Relaxed point defects in ZnMoO4 (P2/c)

Each is one defect in a periodic cell, named by the atoms that it adds and removes. Nearby atoms may have rearranged, and its site needn't be the most stable one. Unless it was free, the lattice is the bulk crystal's, which may come from another functional.

Zr in place of one Zn atom (Mo16O64Zn15Zr, charge +1, atomic moments summing to 0.9 μB), loosely relaxed in r2SCAN:
96
Lattice="9.3536 -5.7418 -0.0013 -9.3536 -5.7418 0.0013 0.0201 -5.7418 -9.7385" pbc="T T T"
O 1.346 -14.96 -9.483
O 1.33 -9.203 -9.455
O -3.349 -14.949 -9.444
O -3.333 -9.202 -9.437
O -3.521 -12.177 -9.284
O 1.177 -12.193 -9.282
O 5.845 -12.192 -9.27
O 1.155 -6.403 -9.264
Zr 0.023 -16.116 -8.512
Mo 2.378 -13.254 -8.525
Mo -2.343 -13.249 -8.517
Zn -4.647 -10.399 -8.515
Zn 0.017 -10.393 -8.522
Zn 4.676 -10.401 -8.528
Mo -2.335 -7.541 -8.527
Mo 2.368 -7.544 -8.516
O -5.812 -12.191 -7.779
O -1.143 -12.189 -7.761
O 3.554 -12.177 -7.757
O -1.122 -6.403 -7.78
O -1.319 -14.959 -7.567
O -5.973 -9.208 -7.601
O -1.298 -9.203 -7.588
O 3.367 -9.2 -7.606
O 1.293 -13.787 -7.068
O -3.334 -8.001 -7.01
O 1.325 -8.014 -7.025
O 6.005 -8.007 -6.998
O -3.509 -10.781 -6.847
O 1.162 -10.779 -6.848
O 5.816 -10.763 -6.841
O 1.159 -5.066 -6.829
Zn 0.006 -12.574 -6.088
Mo -2.319 -9.711 -6.083
Mo 2.344 -9.7 -6.086
Zn -4.665 -6.834 -6.081
Zn 0.016 -6.84 -6.075
Zn 4.686 -6.797 -6.075
Mo -6.951 -9.665 -6.049
Mo 6.941 -9.686 -6.006
O -5.776 -10.799 -5.338
O -1.127 -10.784 -5.331
O 3.535 -10.783 -5.344
O -1.179 -5.018 -5.324
O -5.99 -8.025 -5.169
O -1.302 -8.004 -5.159
O 3.354 -8.001 -5.185
O 8.017 -8.013 -5.147
O -8.032 -9.204 -4.578
O -3.337 -9.214 -4.579
O 1.327 -9.209 -4.582
O 5.951 -9.222 -4.54
O 1.151 -12.194 -4.421
O -3.526 -6.451 -4.405
O 1.143 -6.408 -4.41
O 5.838 -6.447 -4.394
Zn 4.683 -10.505 -3.652
Zn -4.67 -10.4 -3.653
Mo -2.318 -7.529 -3.658
Mo 2.335 -7.497 -3.685
Zn 0.006 -4.66 -3.655
Zn 0.006 -10.4 -3.649
Mo -7.024 -7.53 -3.645
Mo 7.035 -7.497 -3.62
O -1.129 -12.151 -2.889
O -5.815 -6.454 -2.899
O -1.138 -6.45 -2.887
O 3.534 -6.446 -2.912
O 3.415 -9.222 -2.766
O -6.004 -9.217 -2.723
O -1.311 -9.204 -2.722
O -1.314 -3.468 -2.724
O 1.35 -8.013 -2.161
O -3.351 -8.022 -2.133
O 6.013 -8 -2.122
O 1.316 -2.264 -2.144
O 1.189 -10.761 -1.985
O 5.797 -5.053 -1.971
O -3.522 -5.042 -1.96
O 1.14 -5.044 -1.972
Mo 2.423 -9.689 -1.301
Mo -2.387 -9.666 -1.249
Zn -4.678 -6.833 -1.221
Zn 0.011 -6.832 -1.216
Zn 4.677 -6.799 -1.233
Mo -2.331 -3.958 -1.218
Mo 2.333 -3.97 -1.222
Zn 0.001 -1.099 -1.224
O -1.149 -10.794 -0.466
O -5.805 -5.024 -0.465
O -1.15 -5.036 -0.456
O 3.524 -5.041 -0.458
O 3.362 -8.011 -0.308
O -1.313 -2.27 -0.28
O 3.348 -2.262 -0.295
O -1.285 -8.037 -0.24

Zr in place of one Zn atom (Mo40O160Zn39Zr, charge +2), relaxed in r2SCAN:
240
Lattice="-14.0404 0 4.8712 -4.6467 0 -14.6071 -9.3436 -11.4836 -4.8679" pbc="T T T"
Zr -13.992 -10.383 -18.257
O -15.323 -9.228 -17.312
O -12.713 -8.044 -16.792
O -17.546 -10.755 -16.584
O -12.831 -10.785 -16.565
Mo -11.601 -9.671 -15.781
Zn -14.007 -6.821 -15.821
Mo -16.428 -9.686 -15.737
O -24.48 -10.757 -15.062
O -19.828 -10.776 -15.068
O -15.186 -10.758 -15.069
O -10.466 -5.043 -15.072
O -20 -7.999 -14.895
O -15.356 -8.008 -14.89
O -10.66 -8.014 -14.921
O -22.035 -9.208 -14.313
O -17.42 -9.228 -14.271
O -12.686 -9.222 -14.316
O -7.996 -3.451 -14.306
O -17.534 -6.451 -14.136
O -12.862 -6.461 -14.148
Zn -18.74 -10.453 -13.351
Zn -23.323 -10.414 -13.379
Zn -14.018 -10.415 -13.384
Mo -21.021 -7.515 -13.383
Mo -16.337 -7.498 -13.358
Mo -11.678 -7.523 -13.372
Zn -13.996 -4.657 -13.389
Zn -9.325 -4.655 -13.399
Mo -11.654 -1.794 -13.395
Mo -7.008 -1.794 -13.394
O -19.832 -6.439 -12.629
O -15.147 -6.42 -12.624
O -10.478 -6.447 -12.646
O -10.469 -0.706 -12.641
O -5.776 -0.67 -12.647
O -24.675 -9.222 -12.458
O -20.017 -9.211 -12.455
O -15.341 -9.208 -12.475
O -10.656 -9.215 -12.472
O -15.32 -3.473 -12.461
O -10.643 -3.478 -12.463
O -22.048 -8.003 -11.874
O -17.362 -7.989 -11.864
O -12.691 -7.997 -11.872
O -12.677 -2.274 -11.884
O -8.009 -2.241 -11.88
O -22.22 -10.782 -11.694
O -17.549 -10.774 -11.705
O -12.864 -10.77 -11.708
O -22.215 -5.022 -11.703
O -17.538 -5.038 -11.709
O -12.858 -5.043 -11.709
O -8.182 -5.018 -11.716
Mo -16.36 -9.696 -10.955
Mo -11.669 -9.704 -10.955
Zn -9.325 -6.799 -10.968
Mo -16.351 -3.96 -10.961
Mo -11.669 -3.965 -10.954
Mo -21.018 -3.948 -10.961
Zn -13.981 -1.079 -10.961
Mo -21.032 -9.696 -10.941
Zn -23.346 -6.803 -10.937
Zn -18.699 -6.807 -10.943
Zn -14.014 -6.801 -10.94
Mo -6.988 -3.959 -10.947
Zn -9.358 -1.075 -10.949
Zn -4.659 -1.131 -10.918
O -24.49 -10.775 -10.179
O -19.839 -10.772 -10.193
O -15.162 -10.779 -10.22
O -19.837 -5.023 -10.196
O -15.156 -5.02 -10.192
O -10.479 -5.042 -10.199
O -20.017 -8.003 -10.024
O -15.329 -8.006 -10.034
O -10.647 -7.997 -10.038
O -20.001 -2.26 -10.02
O -10.661 -2.273 -10.026
O -5.994 -2.27 -10.027
O -15.331 -2.243 -10.029
O -22.054 -9.208 -9.434
O -17.367 -9.214 -9.443
O -12.68 -9.214 -9.439
O -17.368 -3.457 -9.45
O -12.695 -3.479 -9.445
O -8.018 -3.472 -9.447
O -22.221 -6.435 -9.263
O -17.544 -6.44 -9.273
O -12.86 -6.447 -9.263
O -8.192 -6.418 -9.284
O -17.562 -0.67 -9.262
O -12.87 -0.708 -9.269
O -8.202 -0.704 -9.279
O -3.518 -0.694 -9.27
Zn -14.037 -10.409 -8.555
Zn -23.34 -10.411 -8.486
Zn -18.691 -10.411 -8.518
Mo -21.029 -7.514 -8.511
Mo -16.352 -7.515 -8.526
Mo -11.659 -7.522 -8.538
Zn -18.691 -4.654 -8.517
Zn -14.015 -4.659 -8.51
Zn -9.34 -4.654 -8.518
Mo -16.331 -1.794 -8.515
Mo -11.684 -1.794 -8.515
Mo -7.019 -1.781 -8.511
O -10.476 -6.46 -7.761
O -19.835 -6.44 -7.763
O -15.158 -6.437 -7.775
O -15.167 -0.707 -7.758
O -10.495 -0.715 -7.755
O -5.818 -0.701 -7.775
O -20.012 -9.214 -7.594
O -15.325 -9.209 -7.604
O -10.651 -9.221 -7.593
O -20.011 -3.456 -7.587
O -15.343 -3.453 -7.603
O -10.665 -3.482 -7.591
O -5.988 -3.474 -7.598
O -22.05 -8.004 -7.003
O -17.363 -8.003 -7.013
O -12.678 -8.013 -6.99
O -7.983 -8.007 -7.018
O -17.379 -2.26 -7.018
O -12.704 -2.278 -7.008
O -8.03 -2.265 -7.008
O -12.888 -10.774 -6.86
O -22.217 -10.779 -6.818
O -17.54 -10.773 -6.844
O -17.543 -5.024 -6.841
O -12.872 -5.043 -6.837
O -8.195 -5.04 -6.841
Mo -21.018 -9.696 -6.083
Mo -16.347 -9.696 -6.097
Mo -11.736 -9.669 -6.129
Zn -18.68 -6.809 -6.091
Zn -14.033 -6.804 -6.101
Zn -9.33 -6.819 -6.087
Mo -11.679 -3.97 -6.077
Mo -7.001 -3.965 -6.088
Mo -16.361 -3.949 -6.078
Zn -13.998 -1.086 -6.071
Zn -9.352 -1.077 -6.073
Zn -4.676 -1.078 -6.091
O -24.514 -10.77 -5.331
O -19.83 -10.774 -5.332
O -15.159 -10.781 -5.344
O -10.507 -10.783 -5.343
O -19.841 -5.038 -5.328
O -15.165 -5.024 -5.336
O -10.488 -5.05 -5.327
O -5.811 -5.042 -5.332
O -20.018 -7.99 -5.173
O -15.331 -8.003 -5.164
O -15.349 -2.253 -5.163
O -10.669 -2.275 -5.159
O -5.991 -2.271 -5.167
O -10.626 -8.042 -5.118
O -22.038 -9.207 -4.563
O -17.361 -9.212 -4.582
O -12.703 -9.22 -4.581
O -8.015 -9.228 -4.598
O -17.383 -3.464 -4.577
O -12.702 -3.478 -4.572
O -8.023 -3.48 -4.578
O -8.184 -6.454 -4.407
O -17.548 -6.439 -4.408
O -12.875 -6.441 -4.418
O -12.874 -0.704 -4.392
O -8.202 -0.707 -4.406
O -3.522 -0.694 -4.413
Zn -18.638 -10.453 -3.685
Zn -23.361 -10.414 -3.655
Zn -14.055 -10.41 -3.66
Mo -21.043 -7.497 -3.679
Mo -16.358 -7.515 -3.655
Mo -11.706 -7.508 -3.652
Mo -6.985 -7.509 -3.651
Zn -4.662 -4.65 -3.661
Mo -7.011 -1.785 -3.657
Zn -18.697 -4.662 -3.646
Zn -9.347 -4.659 -3.649
Zn -14.032 -4.648 -3.646
Mo -16.361 -1.769 -3.643
Mo -11.681 -1.785 -3.645
O -10.507 -6.454 -2.894
O -19.845 -6.45 -2.903
O -15.167 -6.436 -2.903
O -5.817 -6.442 -2.884
O -15.17 -0.693 -2.891
O -10.49 -0.707 -2.895
O -5.818 -0.704 -2.911
O -19.958 -9.227 -2.766
O -15.344 -9.208 -2.725
O -15.351 -3.46 -2.728
O -10.669 -3.479 -2.723
O -5.99 -3.479 -2.731
O -17.379 -7.999 -2.143
O -12.707 -8.008 -2.134
O -17.385 -2.255 -2.14
O -12.701 -2.27 -2.135
O -8.023 -2.275 -2.142
O -3.343 -2.251 -2.14
O -22.194 -10.757 -1.971
O -17.55 -10.777 -1.969
O -8.203 -5.051 -1.974
O -17.556 -5.024 -1.968
O -12.882 -5.041 -1.972
Mo -20.951 -9.687 -1.301
Mo -16.366 -9.69 -1.215
Zn -18.689 -6.794 -1.22
Zn -14.045 -6.794 -1.213
Mo -11.691 -3.966 -1.215
Mo -7.012 -3.97 -1.224
Mo -16.365 -3.947 -1.215
Zn -14.017 -1.077 -1.215
Zn -9.341 -1.081 -1.227
Zn -4.694 -1.083 -1.231
O -15.175 -5.024 -0.462
O -10.497 -5.041 -0.461
O -20.025 -8.009 -0.298
O -15.347 -2.255 -0.292
O -10.663 -2.266 -0.294
O -5.988 -2.278 -0.294
O -17.381 -3.46 0.297
O -12.703 -3.474 0.296
O -8.026 -3.483 0.289
O -17.566 -6.437 0.471
O -12.874 -0.702 0.472
O -8.198 -0.716 0.453
O -3.525 -0.706 0.455
Zn -14.033 -4.661 1.215
Mo -16.372 -1.768 1.212
Mo -11.675 -1.781 1.209
O -15.174 -0.693 1.968
O -10.49 -0.705 1.976
O -15.349 -3.464 2.147
O -12.699 -2.27 2.726
Zn -14.035 -1.13 3.616

Zr in place of one Zn atom (Mo16O64Zn15Zr, charge +2), loosely relaxed in HSE06:
96
Lattice="9.3536 -5.7418 -0.0013 -9.3536 -5.7418 0.0013 0.0201 -5.7418 -9.7385" pbc="T T T"
O -3.331 -14.952 -9.464
O 1.341 -14.971 -9.469
O 1.351 -9.202 -9.474
O -3.314 -9.192 -9.441
O -3.494 -12.196 -9.267
O 1.188 -12.205 -9.267
O 5.86 -12.21 -9.26
O 1.155 -6.418 -9.244
Zr 0.018 -16.122 -8.521
Mo -2.326 -13.254 -8.522
Mo 2.362 -13.255 -8.522
Zn -4.633 -10.381 -8.52
Zn 0.018 -10.365 -8.522
Zn 4.671 -10.381 -8.525
Mo -2.337 -7.54 -8.523
Mo 2.373 -7.54 -8.521
O -5.823 -12.211 -7.785
O -1.151 -12.204 -7.778
O 3.53 -12.198 -7.777
O -1.118 -6.418 -7.801
O -1.305 -14.971 -7.576
O -5.986 -9.213 -7.579
O -1.314 -9.202 -7.57
O 3.351 -9.193 -7.603
O 1.309 -13.785 -7.063
O -3.322 -7.996 -7.021
O 1.34 -8.015 -7.039
O 6.036 -8.02 -7.019
O -3.501 -10.769 -6.826
O 1.175 -10.761 -6.83
O 5.836 -10.744 -6.831
O 1.182 -5.022 -6.834
Zn 0.008 -12.585 -6.087
Mo -6.951 -9.669 -6.058
Mo -2.319 -9.711 -6.08
Mo 2.346 -9.695 -6.09
Zn 0.01 -6.883 -6.076
Zn -4.67 -6.838 -6.084
Zn 4.705 -6.832 -6.079
Mo 6.952 -9.684 -6.013
O -5.812 -10.771 -5.35
O 3.528 -10.763 -5.364
O -1.145 -10.772 -5.342
O -1.186 -5.007 -5.346
O -6.006 -8.033 -5.178
O 3.339 -7.992 -5.175
O -1.323 -8.018 -5.144
O 8.01 -8.015 -5.139
O -8.006 -9.216 -4.596
O -3.331 -9.22 -4.581
O 1.344 -9.208 -4.588
O 5.975 -9.224 -4.555
O 1.178 -12.218 -4.398
O -3.514 -6.472 -4.388
O 5.853 -6.466 -4.379
O 1.153 -6.432 -4.405
Zn 4.685 -10.485 -3.654
Zn -4.668 -10.396 -3.652
Mo -2.324 -7.538 -3.659
Mo 2.33 -7.506 -3.684
Zn 0.004 -4.65 -3.659
Zn 0.013 -10.39 -3.647
Mo -7.014 -7.539 -3.646
Mo 7.04 -7.505 -3.623
O -1.135 -12.174 -2.901
O -5.823 -6.473 -2.919
O -1.161 -6.474 -2.91
O 3.518 -6.467 -2.928
O 3.395 -9.225 -2.752
O -6.005 -9.221 -2.723
O -1.33 -9.214 -2.707
O -1.327 -3.466 -2.718
O 1.36 -8.015 -2.168
O 1.339 -2.276 -2.162
O -3.332 -8.031 -2.127
O 6.03 -7.992 -2.133
O 1.202 -10.749 -1.96
O 1.161 -5.03 -1.962
O 5.829 -5.027 -1.954
O -3.512 -5.02 -1.942
Mo 2.418 -9.684 -1.295
Mo -2.385 -9.668 -1.245
Zn -4.67 -6.838 -1.221
Zn 0.009 -6.842 -1.22
Zn 4.664 -6.833 -1.227
Mo -2.329 -3.953 -1.216
Mo 2.336 -3.97 -1.225
Zn 0.005 -1.142 -1.229
O -1.166 -10.762 -0.47
O -5.82 -5.004 -0.475
O -1.159 -5.019 -0.475
O 3.517 -5.028 -0.479
O 3.334 -8.021 -0.288
O -1.324 -2.274 -0.267
O 3.338 -2.255 -0.285
O -1.294 -8.041 -0.244

Zr in place of one Zn atom (Mo16O64Zn15Zr, charge +1, atomic moments summing to 0.9 μB), loosely relaxed in HSE06:
96
Lattice="9.3536 -5.7418 -0.0013 -9.3536 -5.7418 0.0013 0.0201 -5.7418 -9.7385" pbc="T T T"
O 1.307 -14.976 -9.541
O -3.339 -14.943 -9.459
O 1.353 -9.216 -9.455
O -3.316 -9.192 -9.449
O -3.511 -12.191 -9.272
O 5.858 -12.209 -9.268
O 1.153 -6.417 -9.255
O 1.199 -12.276 -9.245
Mo 2.424 -13.32 -8.512
Mo -2.344 -13.245 -8.521
Zn -4.664 -10.356 -8.535
Zn 0.027 -10.393 -8.521
Zn 4.671 -10.387 -8.521
Mo -2.33 -7.526 -8.525
Mo 2.355 -7.541 -8.519
Zr 0.093 -16.09 -8.417
O -5.828 -12.222 -7.8
O -1.159 -12.198 -7.778
O 3.546 -12.204 -7.771
O -1.137 -6.397 -7.816
O -6.032 -9.227 -7.717
O -1.337 -14.95 -7.575
O -1.303 -9.19 -7.586
O 3.354 -9.199 -7.599
O 1.296 -13.843 -7.067
O -3.32 -7.988 -7.022
O 1.333 -8.026 -7.044
O 6.011 -7.997 -7.012
O 1.177 -10.766 -6.831
O -3.478 -10.747 -6.848
O 5.82 -10.742 -6.828
O 1.114 -5.089 -6.799
Zn 0.016 -12.619 -6.11
Mo -2.307 -9.693 -6.094
Mo 2.348 -9.698 -6.093
Zn -4.672 -6.85 -6.074
Zn 0.059 -6.806 -6.077
Zn 4.689 -6.804 -6.074
Mo 6.928 -9.667 -6.015
Mo -6.913 -9.637 -5.984
O -5.747 -10.785 -5.382
O -1.139 -10.76 -5.353
O 3.522 -10.767 -5.357
O -1.229 -4.982 -5.32
O -6.019 -8.03 -5.161
O -1.303 -7.984 -5.154
O 3.337 -7.993 -5.188
O 7.998 -7.998 -5.138
O -3.316 -9.207 -4.588
O 1.342 -9.197 -4.598
O 5.949 -9.201 -4.557
O -8.041 -9.192 -4.512
O 1.151 -12.201 -4.405
O -3.51 -6.468 -4.384
O 1.168 -6.419 -4.37
O 5.857 -6.445 -4.372
Zn 4.683 -10.502 -3.652
Zn 0.007 -10.375 -3.663
Mo -2.305 -7.528 -3.66
Mo 2.344 -7.505 -3.685
Zn -4.653 -10.37 -3.647
Mo -7.079 -7.544 -3.626
Mo 7.035 -7.497 -3.62
Zn -0.001 -4.633 -3.648
O -1.145 -12.168 -2.89
O -5.833 -6.504 -2.928
O -1.15 -6.467 -2.895
O 3.535 -6.468 -2.929
O 3.391 -9.231 -2.772
O -6.006 -9.23 -2.699
O -1.324 -9.204 -2.712
O -1.335 -3.457 -2.715
O 1.358 -8.02 -2.185
O -3.327 -8.026 -2.139
O 6.024 -7.99 -2.132
O 1.321 -2.264 -2.126
O 1.19 -10.763 -1.998
O -3.509 -5.021 -1.947
O 1.161 -5.031 -1.934
O 5.846 -5.02 -1.945
Mo 2.403 -9.7 -1.315
Mo -2.362 -9.667 -1.226
Zn -4.679 -6.867 -1.233
Zn 0.04 -6.856 -1.193
Zn 4.663 -6.833 -1.231
Mo -2.333 -3.953 -1.215
Mo 2.349 -3.981 -1.207
Zn -0.009 -1.098 -1.208
O -5.834 -5.028 -0.514
O -1.16 -5.011 -0.468
O 3.524 -5.049 -0.47
O -1.151 -10.729 -0.445
O -1.322 -8.012 -0.253
O 3.343 -8.036 -0.326
O -1.326 -2.263 -0.271
O 3.334 -2.273 -0.282
